Relaxed structures from a DFT study of the reaction O-MoCl4* + AlHMe2 → O-MoHCl3* + AlMe2Cl (ligand swap with a co-reactant; following O-H* + MoCl5 → O-MoCl4* + HCl; the grafted Mo is bonded to one O of the surface) on α-cristobalite SiO2(101) with 4.9 single silanols per nm²

They can include metastable forms and reference structures, such as a clean host or a free molecule. Learned potentials proposed many of the starting structures, and made any amorphous part.

A slab (Cl4H15MoO64Si32, net moment 1 μB), relaxed in r2SCAN+rVV10 with the first 40 atoms held:
116
Lattice="12.8567 0 0 -2.0524 12.6918 0 0 0 30" pbc="T T F"
H 7.08 2.814 6
H 3.353 5.987 6
H -0.375 9.16 6
H 8.755 12.333 6
H 1.73 0.184 6.474
H 10.859 3.357 6.474
H 7.132 6.53 6.474
H 3.405 9.703 6.474
O 5.86 1.102 7.332
O 2.133 4.275 7.332
O 11.262 7.448 7.332
O 7.535 10.621 7.332
Si 6.589 2.542 7.355
Si 2.862 5.715 7.355
Si -0.866 8.888 7.355
Si 8.264 12.061 7.355
Si 2.254 0.294 7.843
O 9.266 0.518 7.774
Si 11.383 3.467 7.843
O 5.539 3.691 7.774
Si 7.656 6.64 7.843
O 1.812 6.864 7.774
Si 3.929 9.813 7.843
O 10.942 10.037 7.774
O 0 2.816 7.898
O 9.129 5.989 7.898
O 5.402 9.162 7.898
O 1.675 12.335 7.898
Si 5.232 0.017 8.345
O 2.383 1.84 8.29
Si 1.505 3.19 8.345
O 11.512 5.013 8.29
Si 10.634 6.363 8.345
O 7.785 8.186 8.29
Si 6.907 9.536 8.345
O 4.058 11.358 8.29
O 7.806 2.577 8.414
O 4.078 5.75 8.414
O 0.351 8.923 8.414
O 9.48 12.096 8.414
Si 1.648 8.063 8.848
Si 10.776 11.24 8.843
Si 9.108 1.718 8.855
O 10.408 2.675 8.863
Si 5.377 4.893 8.857
O 6.68 5.847 8.864
O 2.949 9.023 8.868
O -0.77 12.186 8.867
O 5.255 0.64 9.84
O 1.533 3.835 9.82
O 10.646 7.005 9.825
O 6.956 10.159 9.828
O 1.432 7.489 10.342
O 10.541 10.667 10.331
O 8.941 1.133 10.351
O 5.181 4.333 10.359
O 0.148 2.118 11.234
Si 4.65 0.399 11.311
Si 0.891 3.556 11.268
O 9.266 5.32 11.278
Si 10.02 6.751 11.291
O 5.503 8.498 11.259
Si 6.316 9.899 11.28
O 1.814 11.658 11.281
O -0.149 4.732 11.633
O 5.301 11.113 11.604
O 3.619 1.573 11.696
O 8.996 7.94 11.661
Si 11.069 10.843 11.843
Si 9.449 1.335 11.88
Si 5.701 4.517 11.886
Si 1.962 7.619 11.863
O -0.311 10.171 11.95
O 3.442 7.02 12.013
O 10.926 0.719 12.102
O 7.172 3.885 12.06
Si 1.211 10.537 12.248
O 9.558 2.897 12.259
O 5.813 6.072 12.306
O 2.075 9.194 12.285
O -1.596 12.392 12.256
O 5.815 0.374 12.427
Si 12.473 1.083 12.37
O 2.07 3.589 12.372
Si 8.707 4.266 12.383
O 11.219 6.78 12.375
Si 4.965 7.442 12.371
O 7.466 9.902 12.409
O 8.409 0.547 12.835
Si 3.383 2.751 12.795
O 4.674 3.718 12.849
Si -0.36 5.875 12.765
O 0.947 6.833 12.836
Si 8.801 9.074 12.811
O 10.067 10.081 12.836
Si 5.107 12.218 12.767
O -0.169 1.754 13.836
O 1.307 11.214 13.782
O 8.811 4.899 13.868
O 5.152 8.056 13.858
H 5.001 8.996 14.02
O 4.919 11.369 14.138
H 0.727 1.721 14.198
O 2.984 2.135 14.24
H 9.69 5.071 14.226
O -0.722 5.195 14.193
O 8.692 8.45 14.292
H -0.362 4.323 14.384
H 7.947 7.874 14.487
H 3.63 1.66 14.782
H 4.498 11.8 14.895
Cl -0.39 9.313 15.349
Mo 1.119 11.018 15.55
Cl 4.731 0.08 16.01
Cl -0.428 12.265 16.599
Cl 2.507 9.649 16.666

A molecule (AlC2H7), relaxed in r2SCAN+rVV10:
10
AlC2H7
Al -0.53 -0.391 -0.317
H -1.696 -1.237 -0.992
C -0.913 0.636 1.293
H -1.91 1.083 1.28
H -0.187 1.43 1.48
H -0.89 -0.022 2.17
C 1.253 -0.393 -1.103
H 2.039 -0.376 -0.343
H 1.438 -1.242 -1.764
H 1.396 0.511 -1.705

A slab (AlC2Cl4H22MoO64Si32, net moment 1 μB), relaxed in r2SCAN+rVV10 with the first 40 atoms held:
126
Lattice="12.8567 0 0 -2.0524 12.6918 0 0 0 30" pbc="T T F"
H 7.08 2.814 6
H 3.353 5.987 6
H -0.375 9.16 6
H 8.755 12.333 6
H 1.73 0.184 6.474
H 10.859 3.357 6.474
H 7.132 6.53 6.474
H 3.405 9.703 6.474
O 5.86 1.102 7.332
O 2.133 4.275 7.332
O 11.262 7.448 7.332
O 7.535 10.621 7.332
Si 6.589 2.542 7.355
Si 2.862 5.715 7.355
Si -0.866 8.888 7.355
Si 8.264 12.061 7.355
Si 2.254 0.294 7.843
O 9.266 0.518 7.774
Si 11.383 3.467 7.843
O 5.539 3.691 7.774
Si 7.656 6.64 7.843
O 1.812 6.864 7.774
Si 3.929 9.813 7.843
O 10.942 10.037 7.774
O 0 2.816 7.898
O 9.129 5.989 7.898
O 5.402 9.162 7.898
O 1.675 12.335 7.898
Si 5.232 0.017 8.345
O 2.383 1.84 8.29
Si 1.505 3.19 8.345
O 11.512 5.013 8.29
Si 10.634 6.363 8.345
O 7.785 8.186 8.29
Si 6.907 9.536 8.345
O 4.058 11.358 8.29
O 7.806 2.577 8.414
O 4.078 5.75 8.414
O 0.351 8.923 8.414
O 9.48 12.096 8.414
Si 1.648 8.063 8.848
Si 10.776 11.241 8.842
Si 9.107 1.718 8.854
O 10.408 2.675 8.863
Si 5.378 4.893 8.856
O 6.68 5.848 8.864
O 2.949 9.022 8.867
O -0.769 12.186 8.867
O 5.25 0.628 9.845
O 1.536 3.841 9.818
O 10.65 7.007 9.825
O 6.956 10.161 9.828
O 8.939 1.132 10.349
O 1.436 7.473 10.336
O 10.532 10.673 10.33
O 5.19 4.329 10.358
O 0.176 2.102 11.223
Si 4.662 0.394 11.327
Si 0.905 3.546 11.268
O 9.277 5.32 11.278
Si 10.034 6.749 11.293
O 5.51 8.503 11.265
Si 6.324 9.903 11.286
O 1.839 11.652 11.333
O -0.156 4.702 11.643
O 5.315 11.119 11.618
O 3.634 1.573 11.711
O 9.012 7.936 11.674
Si 11.087 10.842 11.834
Si 9.467 1.334 11.87
Si 5.719 4.516 11.881
Si 1.976 7.601 11.854
O -0.297 10.168 11.907
O 3.46 7.005 11.998
O 10.944 0.712 12.073
O 7.188 3.879 12.057
O 9.581 2.896 12.248
O 5.84 6.073 12.294
O 2.08 9.17 12.277
Si 1.217 10.517 12.278
O -1.578 12.387 12.261
O 5.843 0.397 12.43
Si 12.488 1.075 12.359
O 2.087 3.593 12.365
Si 8.723 4.259 12.377
O 11.237 6.771 12.375
Si 4.977 7.434 12.365
O 7.482 9.903 12.408
O 8.436 0.552 12.84
Si 3.4 2.76 12.798
Si -0.347 5.858 12.763
O 0.972 6.796 12.823
Si 8.818 9.08 12.812
O 10.087 10.082 12.833
Si 5.127 12.231 12.774
O 4.692 3.726 12.85
O -0.176 1.762 13.822
O 1.314 11.142 13.821
O 8.836 4.883 13.868
O 5.165 8.033 13.86
H 4.93 8.95 14.048
O 4.942 11.391 14.149
H 0.693 1.661 14.233
H 9.72 5.052 14.213
O -0.707 5.194 14.203
O 3.003 2.166 14.253
O 8.707 8.468 14.303
H -0.369 4.309 14.377
H 7.93 7.938 14.503
H 3.638 1.695 14.804
Cl -0.368 9.087 14.904
H 4.557 11.807 14.928
Mo 1.2 11.039 15.628
Cl 4.693 0.077 16.193
Cl 2.861 9.579 16.229
Cl -0.557 12.397 16.198
H 10.021 10.269 16.91
H 0.521 10.227 17.049
Al -0.698 8.885 17.096
H 1.193 7.173 17.322
C 10.491 9.671 17.692
H -0.365 6.485 17.784
C 0.262 7.381 17.851
H 9.791 8.88 17.978
H 10.631 10.311 18.568
H 0.496 7.531 18.907

A slab (AlC2Cl4H22MoO64Si32, net moment 1 μB), relaxed in r2SCAN+rVV10 with the first 40 atoms held:
126
Lattice="12.8567 0 0 -2.0524 12.6918 0 0 0 30" pbc="T T F"
H 7.08 2.814 6
H 3.353 5.987 6
H -0.375 9.16 6
H 8.755 12.333 6
H 1.73 0.184 6.474
H 10.859 3.357 6.474
H 7.132 6.53 6.474
H 3.405 9.703 6.474
O 5.86 1.102 7.332
O 2.133 4.275 7.332
O 11.262 7.448 7.332
O 7.535 10.621 7.332
Si 6.589 2.542 7.355
Si 2.862 5.715 7.355
Si -0.866 8.888 7.355
Si 8.264 12.061 7.355
Si 2.254 0.294 7.843
O 9.266 0.518 7.774
Si 11.383 3.467 7.843
O 5.539 3.691 7.774
Si 7.656 6.64 7.843
O 1.812 6.864 7.774
Si 3.929 9.813 7.843
O 10.942 10.037 7.774
O 0 2.816 7.898
O 9.129 5.989 7.898
O 5.402 9.162 7.898
O 1.675 12.335 7.898
Si 5.232 0.017 8.345
O 2.383 1.84 8.29
Si 1.505 3.19 8.345
O 11.512 5.013 8.29
Si 10.634 6.363 8.345
O 7.785 8.186 8.29
Si 6.907 9.536 8.345
O 4.058 11.358 8.29
O 7.806 2.577 8.414
O 4.078 5.75 8.414
O 0.351 8.923 8.414
O 9.48 12.096 8.414
Si 1.648 8.063 8.848
Si 10.775 11.24 8.842
Si 9.108 1.718 8.854
O 10.408 2.676 8.863
Si 5.378 4.893 8.855
O 6.68 5.847 8.864
O 2.949 9.023 8.867
O -0.77 12.185 8.867
O 5.25 0.628 9.846
O 1.535 3.84 9.818
O 10.65 7.006 9.825
O 6.955 10.162 9.828
O 8.94 1.131 10.349
O 1.439 7.476 10.338
O 10.53 10.672 10.33
O 5.189 4.328 10.357
O 0.174 2.102 11.226
Si 4.661 0.395 11.327
Si 0.903 3.546 11.268
O 9.275 5.322 11.28
Si 10.033 6.751 11.294
O 5.509 8.506 11.267
Si 6.323 9.906 11.285
O 1.836 11.654 11.333
O -0.157 4.703 11.642
O 5.314 11.122 11.615
O 3.633 1.574 11.71
O 9.012 7.939 11.673
Si 11.085 10.84 11.834
Si 9.467 1.335 11.87
Si 5.718 4.516 11.88
Si 1.976 7.605 11.856
O -0.299 10.167 11.905
O 3.46 7.01 12.005
O 10.943 0.713 12.076
O 7.187 3.877 12.054
O 9.581 2.897 12.245
O 5.841 6.073 12.29
O 2.079 9.173 12.282
Si 1.213 10.52 12.279
O -1.579 12.386 12.261
O 5.841 0.397 12.431
Si 12.487 1.074 12.361
O 2.085 3.594 12.367
Si 8.721 4.259 12.377
O 11.236 6.772 12.376
Si 4.98 7.435 12.367
O 7.481 9.907 12.406
O 8.434 0.556 12.839
Si 3.399 2.761 12.798
Si -0.347 5.86 12.763
O 0.972 6.797 12.823
Si 8.815 9.082 12.812
O 10.086 10.08 12.834
Si 5.126 12.234 12.773
O 4.69 3.728 12.85
O -0.174 1.758 13.825
O 1.305 11.15 13.819
O 8.829 4.879 13.869
O 5.176 8.031 13.862
H 4.934 8.945 14.053
O 4.946 11.391 14.146
H 0.697 1.661 14.233
H 9.711 5.057 14.216
O -0.705 5.196 14.204
O 3.003 2.166 14.253
O 8.695 8.466 14.299
H -0.365 4.312 14.38
H 7.902 7.96 14.5
H 3.64 1.694 14.802
Cl -0.376 9.094 14.9
H 4.561 11.805 14.927
Mo 1.209 11.032 15.627
Cl 4.697 0.074 16.191
Cl 2.893 9.577 16.182
Cl -0.546 12.371 16.237
H 0.556 10.194 17.047
H 1.373 7.085 17.08
Al -0.562 8.763 17.09
H 10.273 10.322 17.299
H -0.125 6.349 17.653
C 0.491 7.254 17.698
H 9.858 8.658 17.701
C 10.627 9.43 17.815
H 0.817 7.368 18.735
H 10.702 9.656 18.881

A slab (AlC2Cl4H22MoO64Si32, net moment 1 μB), relaxed in r2SCAN+rVV10 with the first 40 atoms held:
126
Lattice="12.8567 0 0 -2.0524 12.6918 0 0 0 30" pbc="T T F"
H 7.08 2.814 6
H 3.353 5.987 6
H -0.375 9.16 6
H 8.755 12.333 6
H 1.73 0.184 6.474
H 10.859 3.357 6.474
H 7.132 6.53 6.474
H 3.405 9.703 6.474
O 5.86 1.102 7.332
O 2.133 4.275 7.332
O 11.262 7.448 7.332
O 7.535 10.621 7.332
Si 6.589 2.542 7.355
Si 2.862 5.715 7.355
Si -0.866 8.888 7.355
Si 8.264 12.061 7.355
Si 2.254 0.294 7.843
O 9.266 0.518 7.774
Si 11.383 3.467 7.843
O 5.539 3.691 7.774
Si 7.656 6.64 7.843
O 1.812 6.864 7.774
Si 3.929 9.813 7.843
O 10.942 10.037 7.774
O 0 2.816 7.898
O 9.129 5.989 7.898
O 5.402 9.162 7.898
O 1.675 12.335 7.898
Si 5.232 0.017 8.345
O 2.383 1.84 8.29
Si 1.505 3.19 8.345
O 11.512 5.013 8.29
Si 10.634 6.363 8.345
O 7.785 8.186 8.29
Si 6.907 9.536 8.345
O 4.058 11.358 8.29
O 7.806 2.577 8.414
O 4.078 5.75 8.414
O 0.351 8.923 8.414
O 9.48 12.096 8.414
Si 1.648 8.063 8.848
Si 10.776 11.241 8.842
Si 9.108 1.718 8.854
O 10.408 2.675 8.863
Si 5.378 4.893 8.856
O 6.68 5.848 8.864
O 2.949 9.022 8.867
O -0.769 12.185 8.867
O 5.249 0.629 9.845
O 1.536 3.841 9.817
O 10.65 7.007 9.825
O 6.956 10.161 9.828
O 8.939 1.132 10.35
O 1.436 7.475 10.337
O 10.532 10.673 10.33
O 5.19 4.329 10.358
O 0.176 2.101 11.221
Si 4.663 0.395 11.328
Si 0.904 3.546 11.266
O 9.276 5.321 11.28
Si 10.034 6.75 11.294
O 5.511 8.504 11.266
Si 6.324 9.904 11.285
O 1.841 11.652 11.334
O -0.158 4.702 11.639
O 5.314 11.119 11.618
O 3.633 1.572 11.712
O 9.013 7.937 11.675
Si 11.087 10.842 11.834
Si 9.466 1.334 11.871
Si 5.718 4.516 11.881
Si 1.976 7.601 11.855
O -0.296 10.169 11.906
O 3.46 7.007 11.999
O 10.944 0.714 12.075
O 7.187 3.878 12.057
O 9.58 2.896 12.248
O 5.84 6.073 12.293
O 2.08 9.169 12.282
Si 1.217 10.518 12.279
O -1.579 12.387 12.262
O 5.844 0.4 12.429
Si 12.488 1.076 12.359
O 2.085 3.594 12.364
Si 8.721 4.26 12.378
O 11.237 6.771 12.376
Si 4.978 7.434 12.366
O 7.482 9.905 12.408
O 8.436 0.552 12.841
Si 3.398 2.76 12.798
O 4.69 3.727 12.85
Si -0.347 5.856 12.762
O 0.972 6.794 12.823
Si 8.818 9.082 12.812
O 10.088 10.081 12.834
Si 5.126 12.232 12.773
O -0.173 1.765 13.82
O 1.313 11.144 13.821
O 8.83 4.882 13.87
O 5.169 8.033 13.861
H 4.93 8.949 14.048
O 4.939 11.391 14.148
H 0.7 1.67 14.227
H 9.713 5.058 14.216
O -0.705 5.188 14.201
O 2.998 2.169 14.252
O 8.704 8.469 14.303
H -0.374 4.299 14.368
H 7.916 7.957 14.507
H 3.632 1.695 14.805
Cl -0.36 9.084 14.901
H 4.561 11.809 14.928
Mo 1.193 11.045 15.629
Cl 4.678 0.09 16.192
Cl 2.857 9.592 16.238
Cl -0.569 12.398 16.187
H 10.006 10.297 16.874
H 0.509 10.231 17.048
Al -0.725 8.897 17.089
H 1.244 7.303 17.489
H -0.304 6.47 17.597
C 10.449 9.674 17.651
C 0.223 7.393 17.861
H 9.739 8.875 17.884
H 10.557 10.284 18.552
H 0.258 7.446 18.952

A slab (AlC2Cl4H22MoO64Si32, net moment 1 μB), relaxed in r2SCAN+rVV10 with the first 40 atoms held:
126
Lattice="12.8567 0 0 -2.0524 12.6918 0 0 0 30" pbc="T T F"
H 7.08 2.814 6
H 3.353 5.987 6
H -0.375 9.16 6
H 8.755 12.333 6
H 1.73 0.184 6.474
H 10.859 3.357 6.474
H 7.132 6.53 6.474
H 3.405 9.703 6.474
O 5.86 1.102 7.332
O 2.133 4.275 7.332
O 11.262 7.448 7.332
O 7.535 10.621 7.332
Si 6.589 2.542 7.355
Si 2.862 5.715 7.355
Si -0.866 8.888 7.355
Si 8.264 12.061 7.355
Si 2.254 0.294 7.843
O 9.266 0.518 7.774
Si 11.383 3.467 7.843
O 5.539 3.691 7.774
Si 7.656 6.64 7.843
O 1.812 6.864 7.774
Si 3.929 9.813 7.843
O 10.942 10.037 7.774
O 0 2.816 7.898
O 9.129 5.989 7.898
O 5.402 9.162 7.898
O 1.675 12.335 7.898
Si 5.232 0.017 8.345
O 2.383 1.84 8.29
Si 1.505 3.19 8.345
O 11.512 5.013 8.29
Si 10.634 6.363 8.345
O 7.785 8.186 8.29
Si 6.907 9.536 8.345
O 4.058 11.358 8.29
O 7.806 2.577 8.414
O 4.078 5.75 8.414
O 0.351 8.923 8.414
O 9.48 12.096 8.414
Si 1.648 8.063 8.848
Si 10.775 11.241 8.842
Si 9.108 1.718 8.854
O 10.408 2.675 8.863
Si 5.378 4.893 8.855
O 6.68 5.848 8.864
O 2.949 9.023 8.867
O -0.77 12.185 8.867
O 5.25 0.629 9.845
O 1.536 3.84 9.818
O 10.649 7.007 9.825
O 6.955 10.161 9.828
O 8.939 1.131 10.349
O 1.438 7.475 10.337
O 10.531 10.672 10.33
O 5.19 4.328 10.358
O 0.173 2.103 11.224
Si 4.661 0.395 11.327
Si 0.903 3.547 11.268
O 9.275 5.322 11.28
Si 10.033 6.75 11.294
O 5.509 8.505 11.266
Si 6.323 9.905 11.285
O 1.837 11.653 11.332
O -0.156 4.705 11.64
O 5.314 11.121 11.617
O 3.633 1.574 11.71
O 9.011 7.938 11.675
Si 11.086 10.842 11.833
Si 9.466 1.334 11.87
Si 5.718 4.516 11.881
Si 1.976 7.603 11.856
O -0.298 10.168 11.906
O 3.46 7.009 12.003
O 10.943 0.712 12.075
O 7.187 3.878 12.057
O 9.581 2.897 12.245
O 5.84 6.074 12.291
O 2.079 9.172 12.281
Si 1.215 10.519 12.278
O -1.579 12.387 12.259
O 5.841 0.398 12.43
Si 12.487 1.075 12.36
O 2.085 3.594 12.366
Si 8.722 4.259 12.377
O 11.236 6.772 12.375
Si 4.979 7.435 12.366
O 7.481 9.906 12.407
O 8.434 0.555 12.84
Si 3.398 2.761 12.798
O 4.69 3.728 12.85
Si -0.347 5.859 12.763
O 0.971 6.797 12.824
Si 8.816 9.083 12.812
O 10.086 10.083 12.834
Si 5.126 12.233 12.773
O -0.175 1.76 13.823
O 1.308 11.148 13.819
O 8.834 4.88 13.869
O 5.174 8.033 13.861
H 4.932 8.948 14.051
O 4.943 11.392 14.148
H 0.695 1.66 14.233
H 9.718 5.052 14.214
O -0.707 5.192 14.202
O 3.002 2.166 14.252
O 8.703 8.471 14.303
H -0.365 4.309 14.377
H 7.917 7.954 14.506
H 3.638 1.695 14.803
Cl -0.369 9.092 14.904
H 4.559 11.807 14.928
Mo 1.202 11.038 15.626
Cl 4.688 0.079 16.193
Cl 2.874 9.58 16.205
Cl -0.558 12.384 16.208
H 9.977 10.147 16.918
H 0.542 10.217 17.05
Al -0.674 8.879 17.099
H 1.248 7.2 17.327
H -0.313 6.456 17.667
C 10.527 9.666 17.728
C 0.288 7.359 17.819
H 9.885 8.892 18.16
H 10.698 10.415 18.505
H 0.464 7.453 18.893

A slab (Cl3H16MoO64Si32, net moment 1 μB), relaxed in r2SCAN+rVV10 with the first 40 atoms held:
116
Lattice="12.8567 0 0 -2.0524 12.6918 0 0 0 30" pbc="T T F"
H 7.08 2.814 6
H 3.353 5.987 6
H -0.375 9.16 6
H 8.755 12.333 6
H 1.73 0.184 6.474
H 10.859 3.357 6.474
H 7.132 6.53 6.474
H 3.405 9.703 6.474
O 5.86 1.102 7.332
O 2.133 4.275 7.332
O 11.262 7.448 7.332
O 7.535 10.621 7.332
Si 6.589 2.542 7.355
Si 2.862 5.715 7.355
Si -0.866 8.888 7.355
Si 8.264 12.061 7.355
Si 2.254 0.294 7.843
O 9.266 0.518 7.774
Si 11.383 3.467 7.843
O 5.539 3.691 7.774
Si 7.656 6.64 7.843
O 1.812 6.864 7.774
Si 3.929 9.813 7.843
O 10.942 10.037 7.774
O 0 2.816 7.898
O 9.129 5.989 7.898
O 5.402 9.162 7.898
O 1.675 12.335 7.898
Si 5.232 0.017 8.345
O 2.383 1.84 8.29
Si 1.505 3.19 8.345
O 11.512 5.013 8.29
Si 10.634 6.363 8.345
O 7.785 8.186 8.29
Si 6.907 9.536 8.345
O 4.058 11.358 8.29
O 7.806 2.577 8.414
O 4.078 5.75 8.414
O 0.351 8.923 8.414
O 9.48 12.096 8.414
Si 1.648 8.062 8.848
Si 10.776 11.241 8.845
Si 9.106 1.718 8.853
O 10.408 2.673 8.863
Si 5.378 4.893 8.855
O 6.68 5.848 8.863
O 2.949 9.022 8.867
O -0.769 12.186 8.866
O 5.257 0.639 9.839
O 1.541 3.827 9.823
O 10.653 7.006 9.824
O 6.949 10.163 9.829
O 8.919 1.133 10.346
O 1.43 7.475 10.337
O 10.547 10.678 10.34
O 5.189 4.329 10.356
O 0.158 2.108 11.238
Si 4.655 0.398 11.313
Si 0.907 3.543 11.275
O 9.287 5.308 11.271
Si 10.036 6.742 11.291
O 5.51 8.493 11.257
Si 6.322 9.894 11.287
O 1.827 11.655 11.29
O -0.134 4.721 11.633
O 5.304 11.098 11.639
O 3.625 1.572 11.698
O 9.007 7.925 11.665
Si 9.45 1.325 11.866
Si 5.719 4.515 11.878
Si 1.968 7.609 11.855
Si 11.079 10.842 11.853
O 10.926 0.694 12.044
O 7.19 3.881 12.049
O 3.449 7.006 11.997
O -0.301 10.176 11.959
O 9.574 2.884 12.255
O 5.83 6.07 12.298
O 2.085 9.183 12.264
Si 1.226 10.532 12.258
O -1.597 12.389 12.291
O 5.827 0.386 12.423
Si 12.46 1.075 12.363
O 2.084 3.577 12.379
Si 8.725 4.255 12.375
O 11.233 6.767 12.376
Si 4.969 7.432 12.361
O 7.481 9.891 12.407
O 8.421 0.543 12.838
Si 3.405 2.751 12.8
O 4.696 3.719 12.844
Si -0.345 5.862 12.766
O 0.957 6.827 12.836
Si 8.814 9.061 12.814
O 10.081 10.067 12.841
Si 5.11 12.224 12.779
O -0.244 1.776 13.823
O 1.353 11.173 13.795
O 8.831 4.889 13.861
O 5.145 8.041 13.853
H 4.992 8.978 14.017
H 9.71 5.052 14.222
O -0.699 5.171 14.192
O 4.906 11.407 14.168
H 0.537 1.554 14.345
O 3.051 2.141 14.255
H -0.372 4.279 14.348
O 8.703 8.438 14.295
H 7.984 7.828 14.479
H 3.73 1.78 14.837
H 4.524 11.859 14.929
Mo 0.999 11.274 15.545
Cl -0.325 9.458 15.834
Cl 4.68 0.109 16.251
Cl -0.626 12.648 16.337
H 1.97 10.343 16.532

A slab (Cl3H16MoO64Si32, net moment 1 μB), relaxed in r2SCAN+rVV10 with the first 40 atoms held:
116
Lattice="12.8567 0 0 -2.0524 12.6918 0 0 0 30" pbc="T T F"
H 7.08 2.814 6
H 3.353 5.987 6
H -0.375 9.16 6
H 8.755 12.333 6
H 1.73 0.184 6.474
H 10.859 3.357 6.474
H 7.132 6.53 6.474
H 3.405 9.703 6.474
O 5.86 1.102 7.332
O 2.133 4.275 7.332
O 11.262 7.448 7.332
O 7.535 10.621 7.332
Si 6.589 2.542 7.355
Si 2.862 5.715 7.355
Si -0.866 8.888 7.355
Si 8.264 12.061 7.355
Si 2.254 0.294 7.843
O 9.266 0.518 7.774
Si 11.383 3.467 7.843
O 5.539 3.691 7.774
Si 7.656 6.64 7.843
O 1.812 6.864 7.774
Si 3.929 9.813 7.843
O 10.942 10.037 7.774
O 0 2.816 7.898
O 9.129 5.989 7.898
O 5.402 9.162 7.898
O 1.675 12.335 7.898
Si 5.232 0.017 8.345
O 2.383 1.84 8.29
Si 1.505 3.19 8.345
O 11.512 5.013 8.29
Si 10.634 6.363 8.345
O 7.785 8.186 8.29
Si 6.907 9.536 8.345
O 4.058 11.358 8.29
O 7.806 2.577 8.414
O 4.078 5.75 8.414
O 0.351 8.923 8.414
O 9.48 12.096 8.414
Si 1.645 8.063 8.845
Si 9.104 1.716 8.862
O 10.407 2.671 8.865
Si 5.378 4.895 8.858
O 6.682 5.846 8.863
O 2.951 9.017 8.867
Si 10.784 11.239 8.853
O -0.774 12.199 8.862
O 5.226 0.673 9.821
O 1.522 3.835 9.819
O 10.635 6.998 9.827
O 6.977 10.164 9.824
O 1.4 7.467 10.324
O 8.905 1.149 10.367
O 5.179 4.369 10.374
O 10.645 10.662 10.355
O 0.038 2.182 11.225
O 5.503 8.494 11.215
Si 4.576 0.45 11.275
Si 0.832 3.593 11.251
O 9.23 5.32 11.279
Si 9.984 6.757 11.282
Si 6.304 9.903 11.259
O 1.742 11.717 11.263
O 5.267 11.116 11.53
O -0.18 4.805 11.578
O 8.96 7.957 11.627
O 3.573 1.649 11.655
Si 1.91 7.655 11.843
Si 9.368 1.329 11.914
Si 5.648 4.574 11.914
Si 11.091 10.897 11.897
O 3.385 7.026 12.007
O 10.853 0.746 12.145
O 7.114 3.955 12.14
O 2.065 9.228 12.195
O -0.289 10.3 12.205
O -1.659 12.468 12.249
O 9.446 2.887 12.323
O 5.755 6.131 12.349
Si 4.893 7.496 12.335
O 5.768 0.435 12.367
Si 12.398 1.141 12.373
O 1.987 3.614 12.38
Si 8.664 4.298 12.412
O 11.162 6.8 12.388
O 7.427 9.913 12.416
Si 1.279 10.618 12.352
Si -0.397 5.91 12.747
Si 4.999 12.21 12.686
Si 3.319 2.796 12.783
O 0.89 6.893 12.834
Si 8.783 9.087 12.787
O 10.019 10.129 12.817
O 8.336 0.484 12.851
O 4.593 3.785 12.854
O 5.002 8.342 13.726
O -0.231 1.835 13.829
O 1.69 11.241 13.82
O 8.842 4.987 13.873
H 4.926 10.422 14.04
O 4.56 11.324 14.016
H 0.656 1.759 14.206
O 2.94 2.153 14.22
H 9.741 5.039 14.224
O -0.744 5.177 14.155
H -0.389 4.294 14.307
H 8.361 7.518 14.324
O 8.682 8.421 14.25
H 4.381 8.169 14.448
H 3.631 1.777 14.785
Mo 2.542 11.315 15.465
Cl 2.698 9.02 15.825
Cl 5.317 0.778 15.867
H 4.045 11.078 16.166
Cl 0.906 11.468 16.989
